Relaxed crystal structures

Hf8W8C16H (P-6m2), no spin, relaxed in r2SCAN:
{"group": "P-6m2", "cell": {"a": 6.251, "c": 10.638}, "sites": [["H", "1a", 0, 0, 0], ["Hf", "2g", 0, 0, 0.253], ["Hf", "6n", 0.5002, 0.4998, 0.2526], ["W", "3j", 0.1691, 0.8309, 0], ["W", "1e", "2/3", "1/3", 0], ["W", "3k", 0.8333, 0.1667, 0.5], ["W", "1d", "1/3", "2/3", 0.5], ["C", "6n", 0.8314, 0.1686, 0.1224], ["C", "2h", "1/3", "2/3", 0.1225], ["C", "6n", 0.1667, 0.8333, 0.38], ["C", "2i", "2/3", "1/3", 0.38]]}
